Relaxed structures: amorphous SiO2/HfO2 with an oxide layer of 75% Ga and 25% Sr

Each slab has the added oxide between SiO2 below and HfO2 above. Learned potentials melted, quenched and relaxed it. DFT then relaxed only its middle, for up to 12 steps.

A slab (Ga6Hf24O107Si24Sr2), relaxed in r2SCAN:
163
Lattice="10.5 0 0 0 10.5 0 0 0 29" pbc="T T F"
O 4.016 4.548 5.444
O 9.2 5.596 5.516
O 5.059 8.904 5.525
O 6.581 5.103 5.65
O 1.372 5.433 5.563
O 3.246 7.139 5.623
O 7.426 7.683 5.689
O 5.934 2.507 5.808
O 7.062 10.428 5.762
O 8.515 2.015 5.911
O 2.529 9.743 5.902
Si 2.9 5.617 6.031
O 0.161 3.307 6.084
Si 5.436 4.038 6.115
Si 7.759 6.128 6.098
O 0.315 0.647 6.214
Si 0.003 4.905 6.237
Si 3.629 8.592 6.195
Si 6.535 8.962 6.191
Si 7.073 1.446 6.341
Si 9.963 1.967 6.614
Si 1.467 10.311 6.987
O 5.168 4.098 7.731
O 2.956 5.472 7.657
O 7.894 6.068 7.709
O 0.84 8.974 7.705
O 10.377 5.223 7.836
O 3.792 8.636 7.831
O 6.391 8.9 7.83
O 7.075 1.338 7.96
O 2.117 0.875 8.06
O 9.82 1.981 8.234
O 5.305 6.587 8.19
O 4.625 1.343 8.539
Si 4.356 5.309 8.455
Si 5.158 8.145 8.572
Si 9.157 5.873 8.689
O 9.628 7.44 9.034
Si 3.17 1.208 9.219
Si 6.09 1.416 9.226
Si 0.175 8.637 9.191
O 9.902 10.065 9.546
Si 10.002 1.188 9.664
O 6.611 0.077 10.001
O 3.969 5.084 9.965
O 8.775 5.091 9.982
O 2.974 2.51 10.147
O 4.796 8.397 10.116
O 3.171 10.452 10.277
O 1.244 8.2 10.376
O 5.935 2.483 10.466
O 0.811 1.438 10.572
O 8.859 1.798 10.666
Si 3.913 9.315 11.062
Si 1.841 2.45 11.355
O 5.618 6.471 11.365
Si 4.292 5.523 11.46
Si 6.775 10.082 11.494
O 7.259 8.564 11.583
O 1.246 3.793 11.87
Ga 1.664 7.357 11.949
Si 5.929 3.048 12.006
Sr 9.659 4.865 12.007
O 5.142 10.065 11.982
Si 8.462 1.894 12.223
O 4.893 4.241 12.23
O 3.03 6.163 12.172
O 7.519 3.247 12.332
Si 6.628 7.264 12.289
O 3.12 8.704 12.353
O 7.63 0.504 12.492
O 2.546 1.607 12.632
O 7.757 6.334 12.932
Ga 4.168 0.892 12.986
O 0.309 6.92 13.102
O 5.492 2.042 13.205
O 9.585 2.192 13.337
O 5.819 7.664 13.697
Ga 4.176 8.594 14.033
O 3.969 10.369 14.47
O 9.152 4.926 14.777
Hf 7.063 6.138 14.827
Ga 10.146 6.596 14.77
Ga 9.432 3.103 14.932
O 6.269 4.372 14.862
Sr 2.378 1.634 15.191
O 3.669 7.733 15.486
O 8.54 7.307 15.608
O 7.985 2.168 15.818
O 0.329 2.571 15.987
Hf 6.059 3.051 16.223
O 0.639 7.098 16.153
O 7.972 9.968 16.354
O 6.15 6.956 16.504
O 4.142 2.823 16.555
Si 7.984 0.946 16.92
Hf 7.721 8.177 17.242
Hf 4.335 7.723 17.282
O 6.346 4.254 17.65
O 2.72 6.453 17.642
O 2.249 1.319 17.651
O 6.611 1.284 17.753
O 2.654 9.072 17.801
O 9.284 1.108 17.92
Hf 1.092 7.74 17.864
O 5.869 9.058 17.857
Hf 0.501 2.465 17.976
O 9.666 8.588 18.076
Ga 3.631 2.677 18.312
O 9.919 4.093 18.256
O 2.081 3.722 18.699
O 7.797 6.604 18.776
O 4.661 6.556 19.133
Hf 2.55 0.002 19.262
O 4.267 1.265 19.295
Hf 6.188 5.253 19.288
Hf 2.837 5.482 19.332
Hf 5.868 10.441 19.291
Hf 9.369 5.506 19.385
O 0.815 6.289 19.384
Hf 9.726 10.188 19.373
O 0.69 1.156 19.591
O 4.41 4.038 19.728
O 0.95 9.133 19.834
O 7.788 9.666 19.769
O 4.269 9.35 19.913
O 7.867 4.219 19.958
O 2.6 5.217 21.473
O 6.102 5.218 21.472
O 9.6 5.217 21.471
O 2.599 10.469 21.484
O 6.102 10.468 21.482
O 9.598 10.469 21.487
O 2.6 2.688 21.671
O 6.097 2.689 21.672
O 9.598 2.69 21.673
O 2.6 7.943 21.676
O 6.098 7.942 21.675
O 9.6 7.942 21.677
Hf 0.85 3.803 21.953
Hf 4.349 3.802 21.956
Hf 7.848 3.804 21.954
Hf 0.85 9.056 21.969
Hf 4.35 9.055 21.966
Hf 7.849 9.056 21.967
Hf 2.599 1.219 23.066
Hf 6.099 1.217 23.065
Hf 9.598 1.221 23.067
Hf 2.599 6.464 23.058
Hf 6.098 6.465 23.058
Hf 9.599 6.463 23.058
O 0.849 5.168 23.428
O 4.35 5.168 23.429
O 7.852 5.17 23.428
O 0.85 10.423 23.443
O 4.353 10.421 23.44
O 7.847 10.422 23.443
O 0.849 2.365 23.483
O 4.347 2.363 23.486
O 7.847 2.365 23.484
O 0.849 7.609 23.487
O 4.348 7.609 23.488
O 7.847 7.609 23.487

A slab (Ga6Hf24O107Si24Sr2), relaxed in r2SCAN:
163
Lattice="10.5 0 0 0 10.5 0 0 0 29" pbc="T T F"
O 6.726 3.791 5.228
O 4.233 2.712 5.298
O 1.91 1.123 5.687
O 9.252 4.657 5.724
Si 5.255 3.833 5.913
O 4.84 5.424 5.892
O 0.233 6.815 6.041
O 0.331 9.541 6.063
Si 3.357 1.663 6.214
Si 7.985 3.82 6.256
O 4.16 0.255 6.442
O 8.543 8.26 6.517
O 8.288 2.269 6.574
Si 10.364 5.351 6.679
Si 10.164 8.204 6.676
Si 1.011 0.326 6.789
O 1.026 4.237 6.822
O 6.202 9.382 6.916
O 4.175 7.852 7.048
Si 4.406 6.244 7.257
Si 4.647 9.438 7.295
O 10.489 1.35 7.494
O 2.946 2.609 7.495
O 5.408 3.419 7.51
O 7.623 4.59 7.646
O 3.037 5.492 7.648
Si 7.622 9.087 7.569
Si 8.918 1.454 7.813
Si 2.288 4.052 7.823
O 8.337 10.475 7.906
O 1.908 10.267 8.013
O 9.9 5.67 8.212
O 10.433 8.205 8.29
Si 6.268 4.406 8.499
O 5.475 5.844 8.466
O 4.267 9.809 8.836
O 7.386 8.302 8.955
O 8.599 2.178 9.21
Si 10.288 6.881 9.217
Si 2.852 10.479 9.309
O 1.855 4.019 9.379
O 3.007 1.527 9.835
O 6.628 3.79 9.947
O 1.13 6.486 10.007
O 9.277 7.263 10.413
Si 7.81 2.785 10.464
Si 7.901 8.125 10.477
Si 1.776 5.11 10.563
O 2.051 10.086 10.717
Si 2.048 1.223 11.148
O 0.543 1.868 11.102
O 3.235 5.54 11.08
O 8.201 9.621 11.087
O 7.161 1.593 11.342
O 8.933 3.557 11.326
O 7.082 7.364 11.6
O 0.86 4.445 11.734
Si 10.399 3.138 11.908
Si 7.253 0.119 11.982
O 5.735 10.038 12.055
O 3.978 7.907 12.167
Si 3.857 6.265 12.38
O 2.715 1.686 12.499
O 5.237 5.554 12.775
Si 4.796 9.069 12.985
Ga 6.551 6.664 13.194
O 8.067 0.098 13.399
O 10.164 2.731 13.452
O 2.808 6.011 13.582
Sr 9.265 8.33 13.682
O 5.796 8.202 13.954
O 3.938 10.016 14
Ga 3.208 1.268 14.155
O 7.938 6.371 14.37
O 1.706 3.93 14.952
Si 2.354 5.375 14.973
O 4.01 2.512 15.139
Ga 7.886 0.424 15.196
O 1.594 1.037 15.194
Hf 0.188 2.791 15.312
O 1.139 6.381 15.404
O 6.445 4.135 15.711
O 7.857 9.132 15.715
O 6.312 0.955 15.796
Ga 5.573 2.571 15.939
O 9.356 4.127 16.03
O 10.477 8.547 15.978
O 9.281 1.278 16.092
Hf 7.866 5.362 16.075
O 3.51 5.471 16.118
Sr 5.226 9.156 16.079
O 2.526 8.562 16.276
Si 1.236 7.611 16.418
Ga 2.104 10.373 16.483
Ga 8.972 8.61 17.017
O 3.691 0.169 17.367
O 8.896 6.781 17.418
O 6.188 6.112 17.587
Hf 4.422 4.977 17.735
O 0.575 2.716 17.837
O 0.792 10.468 17.793
O 5.396 3.158 17.925
O 1.129 6.991 17.96
Hf 9.64 1.3 18.057
O 6.047 9.941 18.239
O 8.945 9.836 18.434
O 4.067 6.655 18.906
O 2.73 4.534 18.994
O 7.971 1.704 19.128
Hf 4.218 10.353 19.191
Hf 9.347 6.388 19.333
Hf 1.607 2.932 19.513
O 7.911 5.032 19.459
Hf 6.166 6.645 19.539
Hf 6.566 3.072 19.56
Hf 2.176 6.621 19.578
O 2.774 8.855 19.552
O 2.658 1.205 19.651
O 7.888 7.842 19.674
Hf 1.122 9.943 19.659
Hf 7.28 9.852 19.653
O 0.335 5.088 20.038
O 0.103 1.308 20.073
O 5.498 1.314 20.121
O 5.418 4.782 20.1
O 0.191 8.156 20.11
O 5.477 8.548 20.167
O 1.454 3.103 21.731
O 6.704 3.106 21.73
O 1.452 6.593 21.732
O 6.703 6.596 21.732
O 1.45 10.094 21.728
O 6.7 10.099 21.727
O 4.176 3.096 21.931
O 9.425 3.097 21.925
O 4.174 6.593 21.931
O 9.424 6.596 21.928
O 4.172 10.092 21.925
O 9.423 10.097 21.919
Hf 0.038 1.347 22.21
Hf 5.285 1.343 22.212
Hf 0.041 4.846 22.215
Hf 5.291 4.846 22.218
Hf 0.037 8.346 22.211
Hf 5.286 8.343 22.214
Hf 2.702 3.093 23.318
Hf 7.952 3.095 23.314
Hf 2.7 6.591 23.32
Hf 7.952 6.596 23.317
Hf 2.699 10.09 23.315
Hf 7.951 10.096 23.31
O 1.404 1.347 23.684
O 3.844 1.338 23.738
O 6.655 1.349 23.684
O 9.096 1.343 23.735
O 1.407 4.846 23.692
O 3.85 4.841 23.744
O 6.658 4.849 23.694
O 9.1 4.844 23.738
O 1.403 8.343 23.687
O 3.845 8.343 23.742
O 9.096 8.349 23.736
O 6.656 8.35 23.685

A slab (Ga6Hf24O107Si24Sr2), relaxed in r2SCAN:
163
Lattice="10.5 0 0 0 10.5 0 0 0 29" pbc="T T F"
O 2.177 1.953 5.096
O 4.917 3.121 5.358
O 10.025 1.533 5.514
O 7.594 2.522 5.611
O 1.139 9.95 5.616
O 7.888 10.375 5.743
Si 1.027 1.058 5.875
Si 3.613 2.255 5.869
O 4.228 0.771 6.043
O 7.317 7.693 6.14
Si 8.544 1.323 6.159
Si 6.32 3.353 6.195
O 6.665 4.953 6.203
O 0.892 7.412 6.355
O 9.104 5.886 6.476
O 3.289 8.769 6.494
O 0.946 4.78 6.697
Si 1.653 8.799 6.663
Si 7.343 9.203 6.743
Si 7.544 6.204 6.783
Si 0.102 6.146 7.005
Si 4.272 9.977 7.013
O 5.803 9.532 7.135
O 3.107 3.1 7.169
O 1.308 1.248 7.48
O 6.145 2.661 7.674
Si 2.081 4.221 7.705
O 8.712 1.345 7.804
O 8.376 9.32 8.023
O 3.034 5.487 8.06
O 1.35 9.315 8.205
O 3.615 0.023 8.398
O 7.179 6.339 8.362
Si 2.012 0.276 8.591
O 10.498 6.438 8.584
Si 8.544 0.18 8.927
O 1.438 3.677 9.111
O 5.33 4.519 9.181
Si 6.015 3.06 9.251
Si 4.033 5.439 9.351
O 4.718 6.872 9.53
Si 6.336 7 9.588
O 6.444 8.603 9.646
O 9.899 10.394 9.695
O 7.393 0.395 10.033
O 7.486 3.194 9.997
O 1.646 0.834 10.088
O 5.044 2.115 10.074
Si 0.276 6.761 10.155
Si 1.712 4.228 10.616
O 3.166 4.941 10.63
O 1.484 7.773 10.558
Si 0.146 0.769 10.8
O 9.451 7.382 10.79
Si 6.68 9.644 10.837
O 0.572 5.345 10.947
O 6.98 6.521 11.005
O 9.57 1.932 11.23
Si 8.131 2.783 11.431
Ga 5.229 1.433 11.729
O 5.428 10.142 11.651
O 1.586 3.091 11.767
Si 8.174 7.345 11.755
Ga 1.573 8.957 11.87
O 7.767 8.956 11.884
O 0.366 10.322 12.096
O 6.999 1.957 12.361
O 8.467 3.95 12.479
O 3.782 1.725 12.732
Si 2.541 2.643 13.076
O 8.475 6.729 13.191
O 2.745 9.069 13.158
O 5.95 4.763 13.465
O 2.994 4.092 13.648
Sr 9.019 0.059 13.777
Sr 10.455 4.252 13.877
Ga 7.239 3.354 13.975
Ga 6.93 6.224 14.096
O 1.518 2.026 14.161
Ga 4.564 4.178 14.533
O 5.874 7.608 14.487
O 8.732 2.443 14.715
O 0.584 8.883 14.664
Si 2.23 9.079 14.701
O 5.674 2.666 14.932
O 2.913 7.73 15.341
O 7.703 5.055 15.362
O 8.229 8.914 15.432
O 2.68 10.385 15.539
O 0.992 5.845 15.614
O 3.744 5.212 15.945
Ga 6.44 8.46 15.949
Si 2.518 6.334 15.983
Hf 1.832 1.57 16.229
O 0.477 3.224 16.26
Hf 9.934 8.396 16.281
O 10.446 0.588 16.473
O 7.44 1.285 16.718
Hf 5.445 1.538 16.674
Hf 9.2 2.23 16.68
O 3.608 2.452 16.717
O 5.826 9.911 16.932
O 6.223 7.013 17.248
Hf 7.275 5.173 17.329
O 9.33 6.728 17.306
O 5.808 3.86 17.453
Hf 0.379 4.937 17.491
O 1.081 8.76 17.514
O 2.322 6.346 17.608
O 8.981 4.042 17.662
Hf 3.766 4.252 17.949
O 9.016 9.307 17.942
O 1.874 3.944 18.308
O 1.777 1.199 18.369
Hf 7.325 0.054 18.494
Hf 0.252 10.418 18.584
O 9.1 1.32 18.692
O 5.705 1.386 18.666
Hf 5.459 7.451 19.148
Hf 8.974 7.541 19.224
Hf 1.897 7.63 19.154
O 3.733 8.375 19.202
O 4.267 5.701 19.256
O 7.435 5.931 19.298
O 0.264 5.972 19.312
O 7.128 8.633 19.378
O 0.21 8.622 19.795
O 3.87 3.284 19.913
O 0.291 3.217 20.249
O 7.335 3.217 20.235
O 0.37 0.717 20.478
O 7.338 0.67 20.458
O 3.796 0.872 20.543
Hf 2.095 2.135 20.483
Hf 5.547 2.165 20.616
Hf 9.074 2.263 20.698
O 5.576 6.65 21.049
O 9.088 6.647 21.053
O 2.074 6.651 21.054
Hf 0.346 5.113 21.253
Hf 3.846 5.117 21.251
Hf 7.351 5.114 21.251
O 2.095 4.128 21.75
O 5.596 4.13 21.748
O 2.079 9.221 21.731
O 5.584 9.223 21.719
O 9.079 9.217 21.734
O 9.095 4.124 21.758
Hf 0.325 10.32 22.278
Hf 3.826 10.322 22.268
Hf 7.327 10.322 22.28
O 2.085 1.158 22.433
O 5.583 1.158 22.435
O 9.086 1.154 22.451
Hf 9.085 7.55 22.861
Hf 2.082 7.553 22.86
Hf 5.582 7.558 22.855
O 0.336 6.299 22.998
O 3.835 6.303 22.992
O 7.336 6.305 22.989
O 0.331 8.74 23.58
O 3.838 8.744 23.571
O 7.325 8.743 23.58

A slab (Ga6Hf24O107Si24Sr2), relaxed in r2SCAN:
163
Lattice="10.5 0 0 0 10.5 0 0 0 29" pbc="T T F"
O 7.251 0.693 5.416
O 0.292 7.362 5.447
O 4.544 0.043 5.5
O 9.718 9.804 5.532
O 3.735 7.748 5.641
O 1.915 9.595 5.571
O 5.562 2.706 5.889
O 0.119 4.393 5.864
Si 0.486 8.895 6.016
Si 3.477 9.357 6.022
Si 8.717 0.44 6.148
Si 5.759 1.071 6.053
O 9.642 1.796 6.146
O 4.323 5.068 6.146
Si 0.344 5.976 6.343
Si 3.5 6.407 6.603
Si 5.507 4.121 6.761
O 1.92 6.02 6.821
Si 10.071 3.192 6.858
O 6.832 5.11 6.893
O 9.479 6.137 7.273
O 5.866 0.78 7.649
O 8.721 3.647 7.623
O 3.595 9.379 7.65
O 8.28 10.356 7.619
O 0.529 8.757 7.65
Si 8.234 5.179 7.76
O 4.152 6.838 8.03
O 6.113 8.684 8.036
O 0.654 3.058 8.075
O 5.189 3.599 8.269
Si 6.819 10.139 8.302
Si 4.563 8.34 8.454
O 0.574 0.648 8.646
Si 0.458 9.596 9.022
Si 0.722 2.111 9.344
O 8.038 5.698 9.256
O 2.01 9.533 9.545
Si 5.58 3.36 9.849
O 6.706 10.238 9.898
O 2.15 2.115 10.021
O 6.79 2.294 10.08
O 4.323 8.553 10.052
O 10.264 8.87 10.323
O 10.174 2.765 10.381
O 6.079 4.713 10.574
Si 3.111 9.428 10.663
O 4.393 2.837 10.784
Si 7.511 5.432 10.751
Si 7.06 0.934 10.918
O 8.64 0.72 11.107
Si 3.174 1.906 11.228
O 3.621 0.338 11.268
O 7.249 6.829 11.494
O 8.61 4.546 11.568
Si 9.872 3.558 11.765
O 2.21 8.656 11.814
Si 0.574 9.014 11.775
O 0.492 0.122 12.077
O 0.669 4.325 12.342
Si 9.547 0.809 12.434
O 6.312 0.895 12.374
O 2.521 2.363 12.64
O 6.008 8.873 12.642
O 9.582 2.376 12.85
Si 6.545 7.356 12.858
O 3.072 4.936 13.028
O 0.085 8.035 12.952
Si 1.954 3.808 13.242
O 5.272 6.499 13.319
Si 5.907 10.263 13.49
O 8.913 10.436 13.587
Sr 2.63 7.256 13.838
O 7.748 7.383 13.979
Ga 4.64 4.955 14.154
O 4.516 10.363 14.322
Ga 9.442 8.077 14.374
O 4.809 3.167 14.584
O 1.58 3.516 14.789
O 6.832 10.069 14.856
O 6.659 4.944 15.202
Hf 8.704 0.552 15.532
O 3.587 5.679 15.491
O 9.581 6.584 15.542
Sr 3.215 1.659 15.645
O 10.23 1.66 15.693
Ga 7.742 6.279 15.708
O 9.874 9.336 15.651
O 3.685 8.247 15.775
Ga 6.079 3.38 15.872
Hf 5.346 9.151 16.04
O 7.362 2.06 16.069
Ga 0.503 3.161 16.287
O 6.615 7.637 16.427
O 1.376 7.555 16.654
Ga 0.597 9.153 17.026
Hf 3.321 6.648 17.099
O 9.896 4.247 17.256
O 1.67 0.005 17.455
O 5.267 0.049 17.476
O 5.219 2.83 17.497
Hf 10.366 6.327 17.49
O 8.295 0.129 17.559
O 1.754 2.658 17.577
O 1.742 5.425 17.66
O 8.217 5.962 17.725
O 4.99 5.471 17.776
Hf 6.748 1.491 17.962
O 4.591 8.008 18.249
O 9.904 8.284 18.284
Hf 6.468 6.766 18.365
Hf 1.632 1.174 19.048
O 7.329 2.987 19.07
Hf 8.986 4.073 19.209
Hf 8.718 9.578 19.249
Hf 4.91 4.093 19.267
Hf 1.721 4.207 19.254
O 6.976 8.425 19.334
Hf 5.053 9.608 19.334
O 0.078 2.903 19.542
O 3.227 2.874 19.537
O 10.374 5.594 19.601
O 3.381 0.19 19.711
O 10.361 0.246 19.702
O 6.746 0.371 19.714
O 3.385 5.435 19.756
O 6.683 5.402 19.804
O 1.616 4.292 21.39
O 5.115 4.29 21.388
O 8.613 4.293 21.391
O 1.617 9.543 21.387
O 5.114 9.539 21.389
O 8.613 9.542 21.386
O 1.616 1.569 21.583
O 5.115 1.566 21.583
O 8.614 1.569 21.582
O 1.614 6.818 21.581
O 5.115 6.815 21.582
O 8.614 6.817 21.582
Hf 3.364 0.452 21.874
Hf 6.864 0.452 21.873
Hf 10.364 0.455 21.869
Hf 3.363 5.701 21.871
Hf 6.863 5.701 21.873
Hf 10.364 5.703 21.874
Hf 1.616 3.038 22.974
Hf 5.115 3.037 22.971
Hf 8.615 3.037 22.973
Hf 1.616 8.288 22.97
Hf 5.115 8.285 22.972
Hf 8.615 8.288 22.969
O 3.365 4.329 23.344
O 6.862 4.328 23.346
O 10.364 4.331 23.346
O 3.364 9.578 23.346
O 6.865 9.579 23.345
O 10.364 9.581 23.339
O 3.365 1.888 23.4
O 6.865 1.888 23.399
O 10.365 1.89 23.398
O 3.364 7.137 23.396
O 6.865 7.138 23.398
O 10.365 7.141 23.397

A slab (Ga6Hf24O107Si24Sr2), relaxed in r2SCAN:
163
Lattice="10.5 0 0 0 10.5 0 0 0 29" pbc="T T F"
O 6.674 5.241 5.366
O 9.338 4.465 5.506
O 5.724 2.921 5.61
O 8.583 6.984 5.595
O 5.652 0.36 5.739
O 3.814 4.537 5.821
O 0.122 8.522 5.837
O 7.84 9.416 5.833
O 0.932 2.723 5.882
Si 8.158 5.497 5.995
O 5.369 8.294 5.986
O 1.144 0.239 6.08
Si 5.435 4.437 6.064
O 3.397 1.702 6.173
O 3.029 6.829 6.202
Si 9.041 8.372 6.251
Si 5.002 1.686 6.356
Si 6.322 9.556 6.399
Si 0.051 3.935 6.46
Si 1.845 1.586 6.583
O 1.177 5.092 6.682
O 2.973 9.179 6.727
Si 1.333 9.261 6.684
Si 2.759 5.348 6.783
Si 4.019 7.942 6.817
O 5.596 4.886 7.627
O 8.157 5.403 7.623
O 5.412 1.902 7.901
O 9.838 3.473 7.855
O 8.956 8.503 7.873
O 6.14 9.698 8.017
O 1.737 1.59 8.202
O 0.969 8.95 8.241
O 4.577 7.365 8.254
O 3.217 5.222 8.366
Si 8.679 4.283 8.673
Si 4.744 5.787 8.68
O 9.903 0.354 8.935
Si 9.995 9.21 8.886
O 7.448 3.324 9.131
Si 6.215 2.28 9.282
Si 0.719 1.199 9.411
Si 5.991 9.892 9.618
O 6.665 0.859 9.899
O 9.266 5.066 9.953
O 5.501 5.712 10.073
O 0.261 2.459 10.307
O 9.824 8.491 10.3
O 4.476 9.9 10.251
O 1.451 0.144 10.419
O 5.416 3.103 10.463
O 6.791 8.764 10.492
Si 5.856 4.528 11.13
Si 8.977 5.114 11.548
O 7.367 4.767 11.705
Si 4.193 9.453 11.822
Si 0.535 2.841 11.878
O 1.962 3.554 11.931
Si 9.676 8.26 11.879
O 3.963 7.881 11.991
Si 1.366 10.458 12.014
O 9.462 6.619 12.094
Si 6.809 8.731 12.14
O 9.81 3.886 12.253
O 4.766 4.824 12.305
O 8.381 9.031 12.505
O 0.456 9.143 12.521
O 2.913 10.258 12.471
O 0.645 1.322 12.625
O 5.64 9.819 12.594
Ga 3.101 4.284 13.047
O 6.452 7.392 12.954
Ga 4.748 6.595 13.076
O 2.865 6.066 13.617
O 3.714 3.284 14.478
O 0.675 3.45 14.717
O 5.377 5.895 14.771
O 0.753 6.854 15.04
Si 2.336 6.543 15.136
Sr 0.2 10.147 15.4
Ga 2.165 2.934 15.554
Ga 4.643 4.505 15.584
Sr 6.005 8.001 15.619
Ga 9.663 3.237 15.669
Ga 9.607 6.546 15.717
O 3.143 7.826 15.718
O 2.304 1.143 15.816
O 8.766 4.887 15.777
O 8.626 8.104 15.797
O 9.041 1.523 15.869
O 2.789 5.142 15.953
O 4.743 3.714 17.252
O 1.757 9.806 17.53
O 4.354 9.93 17.537
O 7.116 10.022 17.465
O 2.171 3.064 17.577
O 7.321 3.057 17.627
O 9.903 3.331 17.591
O 7.159 6.59 17.595
Hf 2.924 0.971 17.706
O 4.446 6.588 17.704
O 9.709 6.569 17.653
O 9.655 10.004 17.652
Hf 8.326 1.226 17.802
O 1.875 6.553 17.778
Hf 3.06 8.213 17.911
Hf 8.353 8.341 17.909
Hf 8.321 4.834 17.965
Hf 3.062 4.912 18.065
Hf 5.762 3.081 19.046
Hf 5.699 10.082 19.087
O 1.573 1.209 19.234
Hf 0.559 3.019 19.172
Hf 0.485 6.546 19.239
Hf 5.775 6.588 19.186
Hf 0.464 9.964 19.191
O 6.814 1.286 19.299
O 4.301 1.437 19.323
O 6.841 4.815 19.396
O 6.842 8.368 19.355
O 9.549 1.374 19.514
O 1.589 4.755 19.486
O 1.615 8.299 19.494
O 4.335 4.769 19.635
O 9.542 4.857 19.627
O 4.308 8.335 19.602
O 9.558 8.284 19.605
O 0.186 3.081 21.264
O 5.435 3.067 21.258
O 0.194 6.586 21.275
O 5.442 6.562 21.266
O 0.192 10.072 21.267
O 5.441 10.064 21.263
O 2.905 3.07 21.451
O 8.158 3.076 21.458
O 2.912 6.573 21.463
O 8.164 6.575 21.47
O 2.911 10.07 21.46
O 8.161 10.071 21.463
Hf 4.022 1.321 21.74
Hf 9.271 1.325 21.744
Hf 4.025 4.819 21.741
Hf 4.027 8.32 21.746
Hf 9.276 4.825 21.754
Hf 9.28 8.325 21.758
Hf 1.437 3.074 22.848
Hf 6.683 3.069 22.846
Hf 1.443 6.575 22.858
Hf 6.689 6.568 22.854
Hf 1.438 10.074 22.852
Hf 6.687 10.068 22.851
O 0.137 1.332 23.218
O 5.386 1.32 23.217
O 0.145 4.829 23.228
O 5.39 4.813 23.22
O 0.143 8.333 23.238
O 5.392 8.317 23.224
O 2.581 1.324 23.27
O 7.828 1.321 23.269
O 2.587 4.819 23.269
O 7.833 4.818 23.279
O 2.587 8.325 23.275
O 7.833 8.322 23.281

A slab (Ga6Hf24O107Si24Sr2), relaxed in r2SCAN:
163
Lattice="10.5 0 0 0 10.5 0 0 0 29" pbc="T T F"
O 9.456 5.36 5.435
O 4.896 7.964 5.431
O 6.75 5.894 5.457
O 4.37 0.25 5.732
O 0.571 7.324 5.732
O 1.628 4.806 5.818
O 2.514 9.02 5.833
O 4.18 5.397 5.889
Si 5.356 6.507 6.05
O 6.089 2.103 6.198
O 3.513 2.834 6.176
Si 0.357 5.767 6.171
Si 4.083 9.208 6.155
O 0.042 10.028 6.186
Si 8.049 5.33 6.262
Si 1.043 8.726 6.392
Si 4.574 1.642 6.55
Si 3.06 4.377 6.49
O 7.927 3.803 6.77
O 8.487 1.21 6.967
Si 7.349 2.369 7.179
Si 9.803 0.37 7.389
O 8.207 6.273 7.582
O 5.62 6.753 7.633
O 4.476 9.098 7.736
O 0.142 5.611 7.791
O 1.114 8.47 7.984
O 0.369 1.413 8.094
O 2.906 4.525 8.113
O 4.504 1.344 8.154
O 9.441 9.755 8.518
Si 4.758 7.742 8.57
O 6.78 2.412 8.715
Si 9.351 6.058 8.696
O 3.315 7.041 8.737
O 5.054 4.207 8.981
Si 5.198 2.561 9.082
Si 0.017 8.71 9.142
Si 3.787 5.338 9.18
O 9.716 7.37 9.52
Si 0.51 2.048 9.584
O 0.803 3.647 9.813
O 8.961 4.889 9.755
O 5.531 8.065 9.936
O 1.528 1.19 10.436
O 9.516 2.228 10.395
O 4.644 2.057 10.493
O 0.582 9.276 10.512
Si 9.864 3.873 10.61
O 3.856 5.397 10.815
Si 6.337 7.864 11.357
O 7.681 8.659 11.437
O 3.024 9.832 11.365
Si 1.515 10.334 11.351
O 6.296 6.232 11.594
Sr 8.783 0.136 11.947
Si 5.076 5.237 11.927
Si 4.771 2.36 12.061
O 5.655 3.724 12.126
O 9.933 4.339 12.139
O 5.319 8.429 12.567
Ga 4.313 10.013 12.562
O 0.687 0.043 12.7
O 5.367 1.023 12.733
O 3.301 2.693 12.696
O 4.427 5.58 13.374
O 8.815 2.66 13.708
Si 9.987 3.834 13.699
O 0.96 3.158 13.888
Si 2.488 2.735 14.085
O 3.678 9.513 14.2
O 8.357 0.125 14.466
Ga 5.084 8.13 14.469
O 9.769 5.025 14.771
O 6.817 7.288 14.753
Sr 1.005 9.652 14.917
O 2.669 1.422 14.987
Si 8.33 1.69 14.964
O 3.183 4.011 15.021
Si 4.324 5.278 14.961
O 1.611 7.176 15.334
O 4.154 6.825 15.497
O 9.535 8.024 15.524
O 6.871 2.1 15.555
O 5.773 9.536 15.588
O 5.684 4.718 15.697
Ga -0.001 6.454 15.702
Hf 7.803 9 15.718
Hf 4.078 0.107 15.993
O 9.513 1.959 16.013
Ga 6.997 6.034 16.095
O 2.861 9.209 16.563
Ga 2.89 3.446 16.918
O 4.136 2.103 17.006
Ga 6.634 3.182 16.973
Hf 2.631 7.253 17.068
O 7.771 4.732 17.244
O 7.487 7.414 17.238
O 3.405 5.202 17.265
O 7.986 10.175 17.303
O 1.134 3.336 17.41
O 0.666 0.321 17.599
O 0.78 6.163 17.562
Hf 10.105 2.004 17.849
O 4.627 10.439 18.036
O 7.953 2.286 18.309
O 4.459 7.258 18.344
O 5.71 3.618 18.612
Hf 4.273 1.815 19.034
Hf 1.101 4.753 18.991
O 2.29 8.545 18.982
Hf 7.758 0.174 19.136
O 3.064 3.531 19.128
Hf 4.418 5.279 19.081
Hf 7.894 7.52 19.142
O 9.915 3.607 19.247
Hf 0.739 9.761 19.23
Hf 7.99 4.258 19.255
O 9.395 8.838 19.252
Hf 4.353 9.003 19.314
O 6.454 8.917 19.486
O 9.218 5.996 19.633
O 2.691 0.742 19.738
O 9.671 0.863 19.68
O 6.397 5.955 19.689
O 6.054 1.112 19.79
O 2.582 5.974 19.759
O 0.871 4.786 21.329
O 4.378 4.787 21.331
O 7.872 4.783 21.333
O 0.871 10.036 21.329
O 4.381 10.036 21.33
O 7.872 10.034 21.333
O 0.871 2.059 21.522
O 4.373 2.061 21.523
O 7.87 2.059 21.529
O 0.873 7.31 21.521
O 4.375 7.311 21.525
O 7.873 7.309 21.527
Hf 2.623 0.947 21.813
Hf 6.122 0.943 21.818
Hf 9.62 0.944 21.816
Hf 2.624 6.197 21.813
Hf 6.124 6.194 21.817
Hf 9.622 6.195 21.814
Hf 0.872 3.53 22.911
Hf 4.373 3.53 22.913
Hf 7.872 3.53 22.916
Hf 0.874 8.78 22.911
Hf 4.376 8.78 22.913
Hf 7.875 8.779 22.916
O 2.621 2.383 23.337
O 6.12 2.38 23.343
O 9.623 2.382 23.34
O 2.622 4.823 23.283
O 6.122 4.821 23.29
O 9.621 4.822 23.287
O 2.624 7.633 23.338
O 6.124 7.629 23.342
O 9.626 7.632 23.339
O 2.624 10.073 23.281
O 6.123 10.07 23.292
O 9.623 10.072 23.288
